Relaxed surfaces of CoFe5B2 (Pmmm)

Miller indices refer to the conventional cell with roughly a = 2.9 Å, b = 2.9 Å, c = 19.2 Å. A slab's termination, or an adsorbate's site, needn't be the most stable one. Unless it was free, the lattice is the bulk crystal's, which may come from another functional.

A (111) slab (24 B, 12 Co and 60 Fe atoms, net moment 176 μB), relaxed in r2SCAN:
96
Lattice="4.0705 0 0 2.0094 19.2993 0 0 0 25.3172" pbc="T T F"
B 2.017 14.349 7.077
B 3.037 6.155 7.215
Fe 4.114 15.013 7.232
Fe 1.074 6.79 7.341
Fe 2.054 16.453 7.345
Fe 3.081 8.286 7.493
Fe 4.084 17.929 7.52
Co 1.046 9.646 7.714
B 3.088 13.202 7.74
Co 2.054 19.277 7.744
Fe 2.077 1.361 7.806
Fe 3.083 11.007 7.781
Fe 4.115 2.845 7.933
B 4.108 5.015 7.891
Fe 5.141 12.596 7.916
Fe 2.088 4.377 8.07
B 4.067 14.057 9.059
B 1.025 5.855 9.201
Fe 2.055 14.751 9.207
Fe 3.083 6.548 9.341
Fe 4.091 16.251 9.351
Fe 1.047 8.062 9.487
Fe 2.055 17.681 9.508
Co 3.084 9.439 9.643
Co 4.09 19.08 9.657
Fe 4.116 1.178 9.791
Fe 5.118 10.822 9.761
Fe 2.078 2.62 9.911
Fe 3.077 12.353 9.92
B 5.104 13.002 10.004
Fe 4.106 4.139 10.056
B 2.065 4.794 10.142
B 2.061 13.873 11.13
Fe 4.099 14.525 11.2
B 3.091 5.664 11.269
Fe 1.058 6.314 11.338
Fe 2.063 16.04 11.369
Fe 3.093 7.85 11.51
Fe 4.101 17.477 11.519
Co 1.06 9.224 11.651
Co 2.066 18.868 11.66
Fe 2.094 0.964 11.8
Fe 3.095 10.595 11.793
Fe 4.127 2.404 11.941
Fe 5.128 12.126 11.957
B 3.095 12.774 12.025
Fe 2.091 3.914 12.094
B 4.128 4.566 12.163
B 4.116 13.66 13.154
Fe 2.083 14.312 13.223
B 1.079 5.452 13.292
Fe 3.116 6.1 13.36
Fe 4.117 15.822 13.376
Fe 1.078 7.631 13.524
Fe 2.08 17.262 13.517
Co 3.114 9.003 13.667
Co 4.118 18.658 13.657
Fe 4.144 0.749 13.799
Fe 1.081 10.376 13.807
Fe 2.11 2.187 13.948
Fe 3.116 11.912 13.979
B 5.154 12.562 14.048
Fe 4.146 3.702 14.118
B 2.113 4.353 14.187
B 2.108 13.432 15.176
B 3.14 5.225 15.313
Fe 4.138 14.087 15.261
Fe 1.097 5.874 15.398
Fe 2.096 15.606 15.406
Fe 4.129 17.048 15.526
Fe 3.127 7.404 15.556
Co 1.09 8.788 15.674
Co 2.093 18.446 15.66
Fe 2.119 0.545 15.809
Fe 3.126 10.164 15.831
Fe 4.153 1.976 15.967
Fe 5.162 11.679 15.976
Fe 2.119 3.475 16.111
B 3.149 12.372 16.116
B 4.177 4.169 16.258
Fe 2.086 13.849 17.248
Fe 3.103 5.63 17.401
B 4.136 13.212 17.426
Fe 4.129 15.381 17.384
Fe 1.09 7.219 17.536
Fe 2.096 16.865 17.511
B 1.085 5.025 17.577
Co 3.128 8.58 17.603
Co 4.13 18.249 17.573
Fe 0.09 0.297 17.797
Fe 1.093 9.94 17.824
Fe 2.12 1.773 17.972
Fe 3.1 11.436 17.976
Fe 4.13 3.213 18.085
B 5.207 12.072 18.103
B 2.157 3.877 18.241

A (110) slab (24 B, 12 Co and 60 Fe atoms, net moment 176.2 μB), relaxed in r2SCAN with the first 32 atoms held:
96
Lattice="4.0705 0 0 0 19.1917 0 0 0 25.3329" pbc="T T F"
B 3.092 6.011 11.14
Fe 1.056 6.672 11.14
Fe 3.092 8.218 11.14
Co 1.056 9.596 11.14
Fe 3.092 10.974 11.14
Fe 1.056 12.52 11.14
B 3.092 13.181 11.14
Co 0.052 0 12.158
Fe 2.087 1.391 12.158
Fe 0.052 2.834 12.158
Fe 2.087 4.355 12.158
B 0.052 5.019 12.158
B 0.052 14.172 12.158
Fe 2.087 14.837 12.158
Fe 0.052 16.358 12.158
Fe 2.087 17.801 12.158
B 1.082 6.011 13.175
Fe 3.117 6.672 13.175
Fe 1.082 8.218 13.175
Co 3.117 9.596 13.175
Fe 1.082 10.974 13.175
Fe 3.117 12.52 13.175
B 1.082 13.181 13.175
Co 2.113 0 14.193
Fe 0.077 1.391 14.193
Fe 2.113 2.834 14.193
Fe 0.077 4.355 14.193
B 2.113 5.019 14.193
B 2.113 14.172 14.193
Fe 0.077 14.837 14.193
Fe 2.113 16.358 14.193
Fe 0.077 17.801 14.193
B 3.037 6.076 7.055
Fe 1.072 6.718 7.114
Fe 3.076 8.224 7.111
Fe 3.076 10.968 7.111
Fe 1.072 12.473 7.114
B 3.037 13.116 7.055
Co 1.042 9.596 7.181
B 0.034 5.014 7.852
B 0.034 14.178 7.852
Fe 2.072 1.384 8.144
Fe 0.042 2.866 8.121
Fe 2.084 4.4 8.096
Fe 2.084 14.792 8.096
Fe 0.042 16.326 8.121
Fe 2.072 17.808 8.144
Co 0.041 0 8.208
B 1.022 5.985 9.069
Fe 3.08 6.687 9.132
Fe 1.043 8.208 9.114
Co 3.08 9.596 9.125
Fe 1.043 10.984 9.114
Fe 3.08 12.505 9.132
B 1.022 13.207 9.069
Co 2.075 0 10.139
Fe 0.041 1.402 10.133
Fe 2.074 2.846 10.114
Fe 0.033 4.369 10.103
B 2.062 5.028 10.117
B 2.062 14.163 10.117
Fe 0.033 14.823 10.103
Fe 2.074 16.346 10.114
Fe 0.041 17.79 10.133
B 3.144 6.008 15.213
Fe 1.1 6.663 15.227
Fe 3.13 8.205 15.22
Co 1.094 9.596 15.197
Fe 3.13 10.987 15.22
Fe 1.1 12.528 15.227
B 3.144 13.184 15.213
Co 0.088 0 16.205
Fe 2.124 1.404 16.21
Fe 0.088 2.845 16.217
Fe 2.123 4.353 16.198
Fe 2.123 14.838 16.198
Fe 0.088 16.347 16.217
Fe 2.124 17.787 16.21
B 0.11 5.061 16.267
B 0.11 14.131 16.267
Co 3.134 9.596 17.124
Fe 3.108 6.64 17.243
Fe 1.095 8.233 17.216
Fe 1.095 10.958 17.216
Fe 3.108 12.551 17.243
B 1.09 6.055 17.484
B 1.09 13.136 17.484
Co 2.127 0 18.124
Fe 0.094 1.368 18.212
Fe 2.127 2.861 18.234
Fe 0.065 4.308 18.187
Fe 0.065 14.883 18.187
Fe 2.127 16.331 18.234
Fe 0.094 17.823 18.212
B 2.162 4.986 18.267
B 2.162 14.206 18.267

A (001) slab (4 B, 2 Co and 10 Fe atoms, net moment 29.1 μB), relaxed in r2SCAN with the first 8 atoms held:
16
Lattice="2.8599 0 0 0 2.8965 0 0 0 31.7859" pbc="T T F"
Fe 1.43 0 11.372
B 0 1.448 12.033
B 0 0 13.024
Fe 1.43 1.448 13.689
Fe 0 0 15.21
Fe 1.43 1.448 16.653
Co 0 0 18.044
Fe 1.43 1.448 19.435
Fe 0 1.448 7.12
Co 1.43 0 8.437
Fe 0 1.448 9.836
Fe 0 0 20.877
Fe 1.43 1.448 22.367
B 0 0 23.075
B 0 1.448 24.131
Fe 1.43 0 24.574

A (112) slab (24 B, 12 Co and 60 Fe atoms, net moment 176.1 μB), relaxed in r2SCAN with the first 35 atoms held:
96
Lattice="4.0705 0 0 -0.0516 19.6185 0 0 0 26.1217" pbc="T T F"
Fe 1.005 12.458 10.951
B 3.04 13.105 11.088
Fe -0.026 17.836 11.052
Co 2.009 19.196 11.34
Fe 0.026 0.938 11.629
B 1.031 5.669 11.592
Fe 3.066 6.316 11.729
Fe 2.061 2.35 11.928
Fe 1.031 7.828 12.05
Fe 0.026 3.838 12.244
Co 3.066 9.176 12.336
B 0 13.864 12.29
B 2.061 4.488 12.382
Fe 2.035 14.514 12.428
Fe 1.031 10.524 12.621
Fe 0 16.002 12.743
Fe 3.066 12.036 12.942
Fe 2.035 17.413 13.042
B 1.031 12.683 13.079
Co 0 18.774 13.331
Fe 2.087 0.516 13.62
B 3.092 5.247 13.583
Fe 1.056 5.894 13.72
Fe 0.052 1.928 13.919
Fe 3.092 7.406 14.04
Fe 2.087 3.415 14.234
Co 1.056 8.754 14.326
B 2.061 13.442 14.28
B 0.052 4.066 14.372
Fe 0.026 14.092 14.418
Fe 3.092 10.102 14.612
Fe 2.061 15.58 14.734
Fe 1.056 11.614 14.933
Fe 0.026 16.991 15.033
B 3.092 12.261 15.07
Fe -0.041 18.721 7.243
Co 2.05 0.455 7.519
B 0.971 6.578 7.612
Fe 0.012 1.8 7.738
Fe 3.077 7.198 7.805
Fe 2.05 3.229 7.998
Fe 1.013 8.669 8.105
B 2.042 5.377 8.168
Fe 0.022 4.725 8.287
B 4.012 14.722 8.31
Co 3.047 9.999 8.467
Fe 2.034 15.357 8.482
Fe 1.015 11.341 8.674
Fe -0.028 16.765 8.799
B 1.013 13.514 8.862
Fe 3.061 12.901 8.979
Fe 2.005 18.18 8.98
Co -0.034 19.601 9.383
B 3.029 6.078 9.562
Fe 2.052 1.356 9.667
Fe 1.017 6.75 9.768
Fe 0.014 2.788 9.944
Fe 3.052 8.243 10.066
Fe 2.042 4.281 10.238
B 1.994 14.247 10.252
B 0 4.923 10.388
Co 1.017 9.595 10.363
Fe -0.016 14.927 10.457
Fe 3.049 10.958 10.627
Fe 2.015 16.403 10.751
Co 2.053 18.373 15.3
Fe 0.067 0.107 15.608
B 1.083 4.818 15.574
Fe 3.109 5.456 15.723
Fe 2.099 1.518 15.906
Fe 1.067 6.963 16.035
Fe 0.063 2.998 16.195
Co 3.1 8.324 16.298
B 0.051 13.021 16.27
B 2.12 3.674 16.409
Fe 2.074 13.646 16.423
Fe 1.063 9.677 16.596
Fe 0.032 15.183 16.846
Fe 3.1 11.17 16.876
Fe 2.065 16.63 16.961
B 1.091 11.833 17.08
Co 0.025 17.958 17.223
Fe 2.058 19.288 17.556
Fe 1.046 5.013 17.693
B 3.1 4.392 17.805
Fe 0.069 1.123 17.88
Fe 3.1 6.573 17.99
Fe 2.077 2.541 18.134
Co 1.065 7.914 18.192
Fe 0.01 13.106 18.338
B 0.103 3.187 18.354
B 2.062 12.539 18.505
Fe 2.066 14.721 18.53
Fe 3.097 9.237 18.553
Fe 1.036 10.704 18.837
B 3.131 11.324 19.045
